Relaxed structures: Fdd2 Au2O3(010) on P63/mmc LiNbO2(0001)

3 cells of Au2O3(010) on 8 of LiNbO2(0001), with [103] along [41-50]; the film is strained by +0.4% and −4.8% in the plane and +1.9% along its normal. The learned potential PET-MAD placed the film on the substrate, for up to three pairs of terminations. DFT then relaxed up to 6 Å on each side of the interface, with the rest of the substrate held and the rest of the film rigid, and the same atoms of each slab alone.

The interface (42 Au, 32 Li, 32 Nb and 127 O atoms), relaxed in r2SCAN+rVV10:
233
Lattice="-7.2404 2.5081 0 -1.4481 -7.5244 0 0 0 57.6" pbc="T T F"
Li -8.644 -4.994 7.134
Li -2.852 -4.994 7.134
Li -4.3 -2.485 7.134
Li -5.748 0.023 7.134
O -2.866 -6.673 7.968
O -7.259 -4.193 8.041
O -4.314 -4.164 7.968
O -1.467 -4.193 8.041
O -5.763 -1.656 7.968
O -2.915 -1.685 8.041
O -4.363 0.823 8.041
O -7.211 0.852 7.968
Nb -4.354 -5.859 9.292
Nb -5.802 -3.351 9.292
Nb -7.25 -0.843 9.292
Nb -1.458 -0.843 9.292
Nb -1.435 -5.847 9.354
Nb -2.883 -3.339 9.354
Nb -4.331 -0.831 9.354
Nb -5.779 1.677 9.354
O -2.908 -6.695 10.631
O -4.356 -4.187 10.631
O -5.804 -1.679 10.631
O -7.252 0.829 10.631
O -7.224 -4.172 10.666
O -1.431 -4.172 10.666
O -2.879 -1.664 10.666
O -4.328 0.844 10.666
Li -5.78 -5.011 11.898
Li -2.896 -5.022 11.905
Li -7.228 -2.503 11.898
Li -4.344 -2.514 11.905
Li -1.435 -2.503 11.898
Li -5.792 -0.006 11.905
Li -2.884 0.005 11.898
Li -7.24 2.502 11.905
O -4.344 -5.852 13.169
O -1.448 -5.852 13.169
O -5.792 -3.344 13.169
O -2.896 -3.344 13.169
O -7.24 -0.836 13.169
O -4.344 -0.836 13.169
O -1.448 -0.836 13.169
O -5.792 1.672 13.169
Nb -2.896 -6.688 14.492
Nb -7.24 -4.18 14.492
Nb -4.344 -4.18 14.492
Nb -1.448 -4.18 14.492
Nb -5.792 -1.672 14.492
Nb -2.896 -1.672 14.492
Nb -7.24 0.836 14.492
Nb -4.344 0.836 14.492
O -4.344 -5.852 15.816
O -1.448 -5.852 15.816
O -5.792 -3.344 15.816
O -2.896 -3.344 15.816
O -7.24 -0.836 15.816
O -4.344 -0.836 15.816
O -1.448 -0.836 15.816
O -5.792 1.672 15.816
Li -5.792 -5.016 17.084
Li -2.896 -5.016 17.084
Li -7.24 -2.508 17.084
Li -4.344 -2.508 17.084
Li -1.448 -2.508 17.084
Li -5.792 0 17.084
Li -2.896 0 17.084
Li 0 0 17.084
O -2.896 -6.688 18.352
O -7.24 -4.18 18.352
O -4.344 -4.18 18.352
O -1.448 -4.18 18.352
O -5.792 -1.672 18.352
O -2.896 -1.672 18.352
O -7.24 0.836 18.352
O -4.344 0.836 18.352
Nb -4.344 -5.852 19.676
Nb -1.448 -5.852 19.676
Nb -5.792 -3.344 19.676
Nb -2.896 -3.344 19.676
Nb -7.24 -0.836 19.676
Nb -4.344 -0.836 19.676
Nb -1.448 -0.836 19.676
Nb -5.792 1.672 19.676
O -2.896 -6.688 20.999
O -7.24 -4.18 20.999
O -4.344 -4.18 20.999
O -1.448 -4.18 20.999
O -5.792 -1.672 20.999
O -2.896 -1.672 20.999
O -7.24 0.836 20.999
O -4.344 0.836 20.999
Li -5.789 -5.026 22.274
Li -2.897 -5.017 22.272
Li -7.239 -2.501 22.277
Li -4.346 -2.506 22.286
Li -1.457 -2.502 22.282
Li -5.794 -0.001 22.283
Li -2.901 -0.007 22.289
Li -0.007 -0.004 22.266
O -1.455 -5.846 23.529
O -5.792 1.654 23.532
O -4.353 -5.859 23.561
O -5.791 -3.34 23.556
O -2.905 -3.334 23.554
O -7.242 -0.839 23.56
O -4.345 -0.839 23.571
O -1.465 -0.84 23.559
Nb -7.25 -4.202 24.834
Nb -2.891 -6.682 24.863
Nb -4.345 -4.184 24.87
Nb -1.465 -4.18 24.863
Nb -5.79 -1.67 24.889
Nb -2.911 -1.678 24.907
Nb -7.249 0.84 24.869
Nb -4.356 0.832 24.893
O -1.43 -5.854 26.07
O -4.336 -5.85 26.144
O -5.832 -3.366 26.14
O -2.898 -3.361 26.086
O -7.252 -0.847 26.121
O -4.353 -0.831 26.102
O -1.439 -0.816 26.11
O -5.808 1.679 26.052
Li -7.364 -2.838 27.377
Li -5.15 -4.506 27.602
Li -2.123 0.225 27.683
Li -7.637 -0.142 27.919
O -2.838 -1.283 28.646
O -6.2 -5.627 28.662
O -0.924 -4.393 28.673
Au -8.037 -4.912 29.009
Au -2.816 -3.938 29.043
Au -4.678 -0.646 29.071
O -2.672 -6.809 29.336
O -4.73 -3.519 29.305
O -6.517 -0.058 29.503
Au -5.194 -5.206 30.296
Au -7.109 -1.764 30.33
Au -1.794 -0.966 30.281
O -7.575 -3.603 30.912
O -2.275 -2.799 30.91
O -4.144 0.491 30.953
O -4.01 -4.819 31.919
O -5.908 -1.505 31.942
O -0.612 -0.64 31.916
Au -1.619 -6.242 32.413
Au -3.556 -2.907 32.419
Au -5.47 0.417 32.434
O -6.431 -5.312 33.022
O -1.119 -4.459 33.031
O -3.051 -1.123 33.029
Au -4.621 -5.736 33.612
Au -6.553 -2.403 33.618
Au -1.24 -1.554 33.606
O -2.741 -6.322 34.087
O -4.672 -2.978 34.087
O -6.602 0.367 34.087
O -7.327 -3.393 35.199
O -2.018 -2.557 35.199
O -3.949 0.787 35.199
Au -1.979 -5.322 35.683
Au -3.909 -1.978 35.683
Au -5.84 1.366 35.683
O -3.783 -4.862 36.281
O -5.714 -1.518 36.281
O -0.404 -0.682 36.281
Au -6.224 -3.309 36.882
Au -0.914 -2.473 36.882
Au -2.845 0.871 36.882
O -6.659 -5.25 37.364
O -1.349 -4.414 37.364
O -3.28 -1.07 37.364
O -3.038 -6.506 38.473
O -4.969 -3.162 38.473
O -6.9 0.182 38.473
Au -2.603 -4.567 38.957
Au -4.534 -1.223 38.957
Au -6.465 2.121 38.957
O -7.4 -3.613 39.552
O -2.091 -2.777 39.552
O -4.021 0.567 39.552
Au -5.597 -4.071 40.154
Au -7.528 -0.727 40.154
Au -2.218 0.109 40.154
O -3.706 -4.65 40.64
O -5.637 -1.305 40.64
O -0.328 -0.469 40.64
O -6.362 -5.065 41.751
O -1.052 -4.229 41.751
O -2.983 -0.885 41.751
Au -8.254 -4.486 42.235
Au -2.944 -3.65 42.235
Au -4.875 -0.306 42.235
O -2.818 -6.534 42.834
O -4.749 -3.19 42.834
O -6.679 0.154 42.834
Au -5.259 -4.981 43.434
Au -7.189 -1.637 43.434
Au -1.88 -0.801 43.434
O -7.624 -3.578 43.917
O -2.314 -2.742 43.917
O -4.245 0.602 43.917
O -4.003 -4.834 45.026
O -5.934 -1.49 45.026
O -0.625 -0.654 45.026
Au -1.633 -6.254 45.515
Au -3.564 -2.91 45.515
Au -5.495 0.435 45.515
O -6.425 -5.302 46.097
O -1.115 -4.466 46.097
O -3.046 -1.122 46.097
Au -4.623 -5.77 46.699
Au -6.554 -2.425 46.699
Au -1.244 -1.589 46.699
O -2.738 -6.36 47.191
O -4.669 -3.016 47.191
O -6.599 0.328 47.191
O -7.279 -3.512 48.207
O -1.97 -2.676 48.207
O -3.9 0.669 48.207
Au -1.868 -5.485 48.85
Au -3.799 -2.14 48.85
Au -5.729 1.204 48.85
O -3.65 -5.107 49.597
O -5.581 -1.763 49.597
O -0.271 -0.927 49.597
Au -6.036 -3.637 49.936
Au -0.727 -2.801 49.936
Au -2.657 0.543 49.936
O -6.329 -5.512 50.417
O -1.019 -4.676 50.417
O -2.95 -1.332 50.417

The strained slab of Fdd2 Au2O3(010) alone (42 Au and 63 O atoms), relaxed in r2SCAN+rVV10:
105
Lattice="-7.2404 2.5081 0 -1.4481 -7.5244 0 0 0 35.84" pbc="T T F"
O -6.325 -5.431 7.088
O -1.015 -4.595 7.088
O -2.946 -1.251 7.088
Au -8.124 -4.777 7.56
Au -2.814 -3.941 7.56
Au -4.745 -0.597 7.56
O -2.715 -6.719 7.999
O -4.646 -3.375 7.999
O -6.577 -0.03 7.999
Au -5.216 -5.138 8.652
Au -7.147 -1.794 8.652
Au -1.837 -0.958 8.652
O -7.56 -3.639 9.273
O -2.25 -2.803 9.273
O -4.181 0.541 9.273
O -4.004 -4.834 10.292
O -5.934 -1.49 10.292
O -0.625 -0.653 10.292
Au -1.629 -6.262 10.786
Au -3.56 -2.918 10.787
Au -5.49 0.427 10.786
O -6.44 -5.308 11.389
O -1.13 -4.472 11.389
O -3.061 -1.127 11.389
Au -4.629 -5.741 11.97
Au -6.56 -2.397 11.97
Au -1.25 -1.561 11.97
O -2.747 -6.319 12.45
O -4.678 -2.975 12.45
O -6.609 0.369 12.45
O -7.334 -3.391 13.561
O -2.024 -2.555 13.561
O -3.955 0.789 13.561
Au -1.985 -5.32 14.045
Au -3.916 -1.976 14.045
Au -5.847 1.368 14.045
O -3.79 -4.86 14.643
O -5.721 -1.515 14.643
O -0.411 -0.679 14.643
Au -6.231 -3.307 15.244
Au -0.921 -2.471 15.244
Au -2.852 0.873 15.244
O -6.665 -5.248 15.727
O -1.356 -4.412 15.727
O -3.286 -1.067 15.727
O -3.045 -6.504 16.836
O -4.975 -3.16 16.836
O -6.906 0.185 16.836
Au -2.61 -4.565 17.319
Au -4.54 -1.221 17.319
Au -6.471 2.123 17.319
O -7.407 -3.611 17.915
O -2.097 -2.775 17.915
O -4.028 0.569 17.915
Au -5.603 -4.069 18.516
Au -7.534 -0.725 18.516
Au -2.225 0.111 18.516
O -3.713 -4.647 19.002
O -5.644 -1.303 19.002
O -0.334 -0.467 19.002
O -6.368 -5.063 20.114
O -1.059 -4.227 20.114
O -2.99 -0.882 20.114
Au -8.26 -4.484 20.598
Au -2.951 -3.648 20.598
Au -4.881 -0.304 20.598
O -2.825 -6.532 21.196
O -4.755 -3.188 21.196
O -6.686 0.157 21.196
Au -5.265 -4.979 21.797
Au -7.196 -1.635 21.797
Au -1.886 -0.799 21.797
O -7.631 -3.576 22.279
O -2.321 -2.74 22.279
O -4.252 0.605 22.279
O -4.01 -4.832 23.388
O -5.941 -1.487 23.388
O -0.631 -0.651 23.388
Au -1.64 -6.251 23.878
Au -3.57 -2.907 23.878
Au -5.501 0.437 23.878
O -6.431 -5.299 24.46
O -1.122 -4.463 24.46
O -3.053 -1.119 24.46
Au -4.629 -5.767 25.061
Au -6.56 -2.423 25.061
Au -1.25 -1.587 25.061
O -2.744 -6.358 25.554
O -4.675 -3.014 25.554
O -6.606 0.331 25.554
O -7.286 -3.509 26.569
O -1.976 -2.673 26.569
O -3.907 0.671 26.569
Au -1.874 -5.482 27.212
Au -3.805 -2.138 27.212
Au -5.736 1.206 27.212
O -3.657 -5.104 27.959
O -5.587 -1.76 27.959
O -0.278 -0.924 27.959
Au -6.043 -3.635 28.298
Au -0.733 -2.799 28.298
Au -2.664 0.545 28.298
O -6.335 -5.51 28.78
O -1.026 -4.674 28.78
O -2.956 -1.33 28.78
